Relaxed structures: amorphous Y0.6Al0.4O1.29N0.14 on GaN

The learned potential PET-MAD made the insulator by melting and quenching. DFT then relaxed each cell, the stacks only partly.

A periodic stack with two interfaces, and hydrogen caps where the channel is cut (Al18Ga120H18N127O66Y27), relaxed in r2SCAN:
376
Lattice="9.5674 5.5237 0 -9.5674 5.5237 0 0 0 46.0449" pbc="T T T"
Ga 4.775 2.77 0.118
Ga -0.008 5.524 0.063
Ga -1.56 8.266 0.069
Ga 1.59 8.291 0.094
Ga 6.382 5.514 0.335
N 0.003 1.831 0.555
N 3.169 1.868 0.646
N -7.98 4.635 0.602
N -4.8 4.631 0.585
N -1.639 4.58 0.598
N -1.565 10.132 0.617
N -3.192 1.847 0.662
N 1.605 4.611 0.66
N 4.752 4.64 0.667
N -3.173 7.349 0.675
N 0.005 7.355 0.706
N 3.188 7.359 0.677
Ga 0.006 1.835 2.532
Ga -4.791 4.615 2.55
Ga 3.175 1.838 2.583
Ga -3.191 1.865 2.627
Ga -7.973 4.617 2.552
Ga -1.606 4.601 2.571
Ga 1.602 4.6 2.582
Ga 4.758 4.606 2.632
Ga -3.184 7.354 2.607
Ga 0.007 7.36 2.625
Ga 3.189 7.359 2.595
Ga -1.564 10.123 2.603
N 0 0 3.237
N -4.784 2.762 3.237
N -1.595 2.762 3.237
N 1.595 2.762 3.237
N 4.784 2.762 3.237
N -6.378 5.524 3.237
N -3.189 5.524 3.237
N 0 5.524 3.237
N 3.189 5.524 3.237
N 6.378 5.524 3.237
N -1.595 8.286 3.237
N 1.595 8.286 3.237
Ga 0 0 5.194
Ga -4.784 2.762 5.194
Ga -1.595 2.762 5.194
Ga 1.595 2.762 5.194
Ga 4.784 2.762 5.194
Ga -6.378 5.524 5.194
Ga -3.189 5.524 5.194
Ga 0 5.524 5.194
Ga 3.189 5.524 5.194
Ga 6.378 5.524 5.194
Ga -1.595 8.286 5.194
Ga 1.595 8.286 5.194
N -3.189 1.841 5.835
N 0 1.841 5.835
N 3.189 1.841 5.835
N -7.973 4.603 5.835
N -4.784 4.603 5.835
N -1.595 4.603 5.835
N 1.595 4.603 5.835
N 4.784 4.603 5.835
N 7.973 4.603 5.835
N -3.189 7.365 5.835
N 0 7.365 5.835
N 3.189 7.365 5.835
Ga -3.189 1.841 7.792
Ga 0 1.841 7.792
Ga 3.189 1.841 7.792
Ga -7.973 4.603 7.792
Ga -4.784 4.603 7.792
Ga -1.595 4.603 7.792
Ga 1.595 4.603 7.792
Ga 4.784 4.603 7.792
Ga 7.973 4.603 7.792
Ga -3.189 7.365 7.792
Ga 0 7.365 7.792
Ga 3.189 7.365 7.792
N 0 0 8.432
N -4.784 2.762 8.432
N -1.595 2.762 8.432
N 1.595 2.762 8.432
N 4.784 2.762 8.432
N -6.378 5.524 8.432
N -3.189 5.524 8.432
N 0 5.524 8.432
N 3.189 5.524 8.432
N 6.378 5.524 8.432
N -1.595 8.286 8.432
N 1.595 8.286 8.432
Ga 0 0 10.389
Ga -4.784 2.762 10.389
Ga -1.595 2.762 10.389
Ga 1.595 2.762 10.389
Ga 4.784 2.762 10.389
Ga -6.378 5.524 10.389
Ga -3.189 5.524 10.389
Ga 0 5.524 10.389
Ga 3.189 5.524 10.389
Ga 6.378 5.524 10.389
Ga -1.595 8.286 10.389
Ga 1.595 8.286 10.389
N -3.189 1.841 11.029
N 0 1.841 11.029
N 3.189 1.841 11.029
N -7.973 4.603 11.029
N -4.784 4.603 11.029
N -1.595 4.603 11.029
N 1.595 4.603 11.029
N 4.784 4.603 11.029
N 7.973 4.603 11.029
N -3.189 7.365 11.029
N 0 7.365 11.029
N 3.189 7.365 11.029
H -3.189 1.841 12.049
H 0 1.841 12.049
H 3.189 1.841 12.049
H -7.973 4.603 12.049
H -1.595 4.603 12.049
H 4.784 4.603 12.049
H -3.189 7.365 12.049
H 0 7.365 12.049
H 3.189 7.365 12.049
H -3.189 1.841 16.009
H 0 1.841 16.009
H 3.189 1.841 16.009
H -7.973 4.603 16.009
H -1.595 4.603 16.009
H 4.784 4.603 16.009
H -3.189 7.365 16.009
H 0 7.365 16.009
H 3.189 7.365 16.009
N -3.189 1.841 17.029
N 0 1.841 17.029
N 3.189 1.841 17.029
N -7.973 4.603 17.029
N -4.784 4.603 17.029
N -1.595 4.603 17.029
N 1.595 4.603 17.029
N 4.784 4.603 17.029
N 7.973 4.603 17.029
N -3.189 7.365 17.029
N 0 7.365 17.029
N 3.189 7.365 17.029
Ga 0 0 17.669
Ga -4.784 2.762 17.669
Ga -1.595 2.762 17.669
Ga 1.595 2.762 17.669
Ga 4.784 2.762 17.669
Ga -6.378 5.524 17.669
Ga -3.189 5.524 17.669
Ga 0 5.524 17.669
Ga 3.189 5.524 17.669
Ga 6.378 5.524 17.669
Ga -1.595 8.286 17.669
Ga 1.595 8.286 17.669
N 0 0 19.626
N -4.784 2.762 19.626
N -1.595 2.762 19.626
N 1.595 2.762 19.626
N 4.784 2.762 19.626
N -6.378 5.524 19.626
N -3.189 5.524 19.626
N 0 5.524 19.626
N 3.189 5.524 19.626
N 6.378 5.524 19.626
N -1.595 8.286 19.626
N 1.595 8.286 19.626
Ga -3.189 1.841 20.266
Ga 0 1.841 20.266
Ga 3.189 1.841 20.266
Ga -7.973 4.603 20.266
Ga -4.784 4.603 20.266
Ga -1.595 4.603 20.266
Ga 1.595 4.603 20.266
Ga 4.784 4.603 20.266
Ga 7.973 4.603 20.266
Ga -3.189 7.365 20.266
Ga 0 7.365 20.266
Ga 3.189 7.365 20.266
N -3.189 1.841 22.223
N 0 1.841 22.223
N 3.189 1.841 22.223
N -7.973 4.603 22.223
N -4.784 4.603 22.223
N -1.595 4.603 22.223
N 1.595 4.603 22.223
N 4.784 4.603 22.223
N 7.973 4.603 22.223
N -3.189 7.365 22.223
N 0 7.365 22.223
N 3.189 7.365 22.223
Ga 0 0 22.863
Ga -4.784 2.762 22.863
Ga -1.595 2.762 22.863
Ga 1.595 2.762 22.863
Ga 4.784 2.762 22.863
Ga -6.378 5.524 22.863
Ga -3.189 5.524 22.863
Ga 0 5.524 22.863
Ga 3.189 5.524 22.863
Ga 6.378 5.524 22.863
Ga -1.595 8.286 22.863
Ga 1.595 8.286 22.863
N 0 0 24.82
N -4.784 2.762 24.82
N -1.595 2.762 24.82
N 1.595 2.762 24.82
N 4.784 2.762 24.82
N -6.378 5.524 24.82
N -3.189 5.524 24.82
N 0 5.524 24.82
N 3.189 5.524 24.82
N 6.378 5.524 24.82
N -1.595 8.286 24.82
N 1.595 8.286 24.82
Ga 0 1.839 25.448
Ga -1.588 4.605 25.439
Ga -6.377 7.359 25.44
Ga -4.79 4.605 25.479
Ga 1.603 4.609 25.458
Ga 4.789 4.611 25.492
Ga 7.966 4.608 25.489
Ga -3.196 7.363 25.453
Ga 0.005 7.372 25.473
Ga 3.187 7.362 25.498
Ga 6.378 7.36 25.465
Ga 1.595 10.118 25.477
N -3.173 1.837 27.417
N 0.002 1.836 27.399
N -1.559 4.601 27.366
N 1.63 4.614 27.4
N -3.227 7.341 27.389
N -6.393 7.352 27.365
N 0.006 7.38 27.421
N 1.591 10.1 27.421
N -4.801 4.607 27.452
N 4.814 4.617 27.459
N 7.96 4.611 27.456
N 3.205 7.357 27.467
Ga -1.573 2.77 27.985
Ga 1.591 2.772 27.96
Ga 4.757 2.753 28.009
Ga -3.163 5.498 28.007
Ga 0.041 5.54 28.012
Ga -1.624 8.253 28.037
Ga 0.006 11.034 28.045
Ga -4.758 2.758 28.058
Ga -6.409 5.538 28.069
Ga 3.21 5.525 28.141
Ga 1.59 8.271 28.145
Ga 6.386 5.542 28.156
O 1.713 2.635 29.836
O -2.901 5.425 29.831
O 0.013 5.426 29.84
O -1.905 8.241 29.813
O 0.085 0.123 29.892
O 4.478 2.683 29.854
O -4.545 2.764 29.926
O -1.688 2.938 29.874
O -6.667 5.55 29.93
O 3.207 5.234 29.967
O 6.48 5.865 30.048
O 1.726 8.154 29.978
Al 1.489 0.991 30.533
Al 3.072 3.566 30.522
Al -1.425 4.629 30.458
Al -3.047 2.046 30.605
Y -3.49 7.237 30.991
Y 3.308 9.127 31.053
Y -1.428 9.921 31.14
Y 0.973 6.631 31.6
O 6.204 3.61 32.093
O -1.263 4.824 32.141
Y 4.688 5.556 32.13
O 1.414 1.275 32.222
O 3.149 3.878 32.242
O -0.297 8.303 32.155
O 3.207 7.291 32.309
O -3.165 2.021 32.36
O -4.071 6.003 32.763
O -6.88 4.723 32.994
O 8.72 5.361 32.977
Al -8.678 5.498 33.431
Y -2.752 4.154 33.574
Al -5.491 5.635 33.79
Y 2.025 2.747 33.9
Al -0.258 8.216 33.931
N 0.956 6.816 33.982
O 5.432 5.166 34.161
Y -3.816 8.487 34.194
Y 2.71 8.232 34.329
Y 7.301 6.286 34.379
O -4.855 4.159 34.562
O 0.796 9.53 34.637
O 0.73 1.167 34.74
N -5.75 7.231 34.683
O -1.761 7.973 34.802
O -1.336 5.032 34.999
Al 0.357 5.561 35.076
O -2.587 2.677 35.401
O 1.544 4.283 35.382
O 7.885 5.366 36.286
O 3.396 7.592 36.28
Y -9.107 5.415 36.547
Al -5.461 7.121 36.523
O -3.852 7.963 36.555
Y -0.99 3.521 36.692
Y -4.568 3.576 36.714
Y -1.922 6.683 36.7
O 0.141 5.837 36.889
O -5.581 5.434 36.993
Y 2.522 5.714 37.093
O 0.336 1.927 37.313
Y 6.522 4.32 37.547
O -2.669 4.651 37.572
O 3.054 2.181 37.839
O 4.483 5.03 37.769
O -1.235 8.186 38.231
Al 1.45 2.649 38.43
O 1.219 9.963 38.419
O 1.966 4.306 38.826
O -4.983 3.619 39.112
O 1.56 7.173 39.078
Al 0.363 8.58 39.083
O -0.585 3.495 39.218
Y -6.263 5.709 39.163
O -4.476 7.174 39.505
Y 4.072 3.648 39.57
Y -2.808 3.963 39.734
O -2.168 1.504 39.833
O 6.439 4.332 39.752
O 1.275 1.627 39.887
Y 0.356 5.42 39.964
Y 3.454 7.584 40.1
Al -0.471 1.976 40.166
Y -2.473 7.684 40.289
Al 6.39 5.848 40.69
N -1.756 5.604 40.786
O 4.575 5.843 40.753
O -0.218 8.546 40.779
O -6.406 5.564 41.334
O 3.353 3.257 41.661
O -0.345 2.02 41.925
O 0.79 4.793 41.942
O -3.353 3.492 41.969
O 2.949 8.23 42.038
O -3.213 8.326 42.169
Y 2.03 1.639 42.35
N 6.664 6.055 42.552
Y -1.409 4.604 42.733
Y 4.764 4.41 42.778
Y -5.231 4.62 42.804
Y 0.092 8.925 42.932
Al -1.188 1.039 43.139
Al -3.456 2.187 43.179
Al 1.516 4.7 43.532
Al 3.071 7.415 43.602
Al -3.083 7.553 43.691
N -0.03 10.948 43.91
N 3.07 5.599 44.013
O -3.181 5.777 44.044
O -1.873 2.51 44.135
O 1.642 3.024 44.145
O -6.402 5.831 44.128
N 4.661 8.174 44.167
O 0.02 5.323 44.307
O -1.5 8.081 44.275
O 1.611 8.151 44.307
O -4.418 8.46 44.404
Ga -9.527 5.519 45.787
Ga -6.406 5.579 45.932
Ga 3.159 5.551 45.948
Ga -1.601 2.734 46.015
Ga 1.6 2.79 45.977
Ga -3.21 5.536 45.981
Ga 4.756 8.288 46.022
